Relaxed structures: Pnnm InS(010) on P63mc CdS(10-10)

3 cells of InS(010) on 2 of CdS(10-10), with [001] along [1-210]; the film is strained by +4.9% and +0.4% in the plane and −0.5% along its normal. The learned potential PET-MAD placed the film on the substrate, for up to three pairs of terminations. DFT then relaxed up to 6 Å on each side of the interface, with the rest of the substrate held and the rest of the film rigid, and the same atoms of each slab alone.

The interface (24 Cd, 30 In and 54 S atoms), relaxed in r2SCAN+rVV10:
108
Lattice="4.1492 0 0 0 13.5215 0 0 0 60.48" pbc="T T F"
S 2.075 4.019 6.941
S 2.075 10.78 6.941
Cd 2.078 6.305 7.692
Cd 2.078 13.066 7.692
Cd 0 3.365 8.181
Cd 0 10.125 8.181
S 0.002 0.775 8.329
S 0.002 7.536 8.329
S 0 4.176 10.646
S 0 10.937 10.646
Cd 0 6.713 10.749
Cd 0 13.474 10.749
S 2.075 0.842 11.873
Cd 2.075 3.383 11.873
S 2.075 7.603 11.873
Cd 2.075 10.144 11.873
Cd 2.075 0.003 14.268
S 2.075 4.223 14.268
Cd 2.075 6.764 14.268
S 2.075 10.984 14.268
S 0 0.842 15.466
Cd 0 3.383 15.466
S 0 7.603 15.466
Cd 0 10.144 15.466
Cd 0 0.003 17.861
S 0 4.223 17.861
Cd 0 6.764 17.861
S 0 10.984 17.861
S 2.075 0.842 19.059
Cd 2.075 3.383 19.059
S 2.075 7.603 19.059
Cd 2.075 10.144 19.059
Cd 2.075 0.003 21.455
S 2.075 4.223 21.455
Cd 2.075 6.764 21.455
S 2.075 10.984 21.455
Cd 0.011 9.977 22.515
S 0.032 0.91 22.622
Cd 4.147 3.456 22.657
S 0.004 7.474 22.776
S 3.774 11.062 24.741
Cd 0.385 13.462 24.931
S 3.981 4.262 25.069
Cd 4.123 6.859 25.366
Cd 1.902 3.152 26.045
Cd 1.676 10.551 26.08
S 2.478 0.603 26.239
S 2.046 8.063 26.292
S 0.014 6.187 28.329
S 0.677 11.446 28.282
S 1.272 2.66 28.457
In 2.679 12.948 28.611
In 2.145 7.671 28.84
In 3.427 3.874 29.264
In 2.394 9.181 31.347
In 2.603 0.24 31.366
In 2.477 4.867 31.556
S 0.353 10.719 31.735
S 0.509 1.749 31.768
S 0.46 6.398 31.784
S 2.517 4.022 33.827
S 2.517 8.529 33.827
S 2.517 13.036 33.827
In 0.445 2.504 34.176
In 0.445 7.011 34.176
In 0.445 11.518 34.176
In 0.438 1.441 36.751
In 0.438 5.948 36.751
In 0.438 10.455 36.751
S 2.515 4.43 37.102
S 2.515 8.938 37.102
S 2.515 13.445 37.102
S 0.439 2.172 39.153
S 0.439 6.679 39.153
S 0.439 11.187 39.153
In 2.512 3.692 39.499
In 2.512 8.2 39.499
In 2.512 12.707 39.499
In 2.518 0.249 42.075
In 2.518 4.756 42.075
In 2.518 9.263 42.075
S 0.442 1.766 42.422
S 0.442 6.273 42.422
S 0.442 10.78 42.422
S 2.517 4.022 44.473
S 2.517 8.529 44.473
S 2.517 13.036 44.473
In 0.445 2.504 44.821
In 0.445 7.011 44.821
In 0.445 11.518 44.821
In 0.438 1.441 47.396
In 0.438 5.948 47.396
In 0.438 10.455 47.396
S 2.515 4.43 47.747
S 2.515 8.938 47.747
S 2.515 13.445 47.747
S 0.437 2.162 49.819
S 0.437 6.669 49.819
S 0.437 11.177 49.819
In 2.513 3.687 50.142
In 2.513 8.194 50.142
In 2.513 12.701 50.142
In 2.498 0.537 52.578
In 2.498 5.044 52.578
In 2.498 9.551 52.578
S 0.426 1.478 53.549
S 0.426 5.985 53.549
S 0.426 10.492 53.549

The strained slab of Pnnm InS(010) alone (30 In and 30 S atoms), relaxed in r2SCAN+rVV10:
60
Lattice="4.1492 0 0 0 13.5215 0 0 0 40.32" pbc="T T F"
S 1.113 12.877 7.15
S 3.638 2.8 7.388
S 1.365 6.462 7.914
In 3.2 0.201 8.14
In 1.569 3.877 8.336
In 3.455 7.268 9.247
In 2.595 0.195 10.936
In 2.193 4.241 11
In 2.652 9.32 11.013
S 0.57 10.816 11.291
S 0.513 1.794 11.399
S 0.232 5.99 11.393
S 2.509 4.002 13.417
S 2.509 8.509 13.417
S 2.509 13.016 13.417
In 0.437 2.484 13.765
In 0.437 6.991 13.765
In 0.437 11.498 13.765
In 0.43 1.421 16.34
In 0.43 5.928 16.34
In 0.43 10.435 16.34
S 2.506 4.41 16.691
S 2.506 8.918 16.691
S 2.506 13.425 16.691
S 0.431 2.152 18.742
S 0.431 6.659 18.742
S 0.431 11.166 18.742
In 2.504 3.672 19.089
In 2.504 8.18 19.089
In 2.504 12.687 19.089
In 2.51 0.229 21.664
In 2.51 4.736 21.664
In 2.51 9.243 21.664
S 0.434 1.746 22.011
S 0.434 6.253 22.011
S 0.434 10.76 22.011
S 2.509 4.002 24.062
S 2.509 8.509 24.062
S 2.509 13.016 24.062
In 0.437 2.484 24.411
In 0.437 6.991 24.411
In 0.437 11.498 24.411
In 0.43 1.421 26.985
In 0.43 5.928 26.985
In 0.43 10.435 26.985
S 2.506 4.41 27.336
S 2.506 8.918 27.336
S 2.506 13.425 27.336
S 0.429 2.142 29.408
S 0.429 6.649 29.408
S 0.429 11.157 29.408
In 2.505 3.667 29.731
In 2.505 8.174 29.731
In 2.505 12.681 29.731
In 2.49 0.517 32.167
In 2.49 5.024 32.167
In 2.49 9.531 32.167
S 0.418 1.458 33.138
S 0.418 5.965 33.138
S 0.418 10.472 33.138
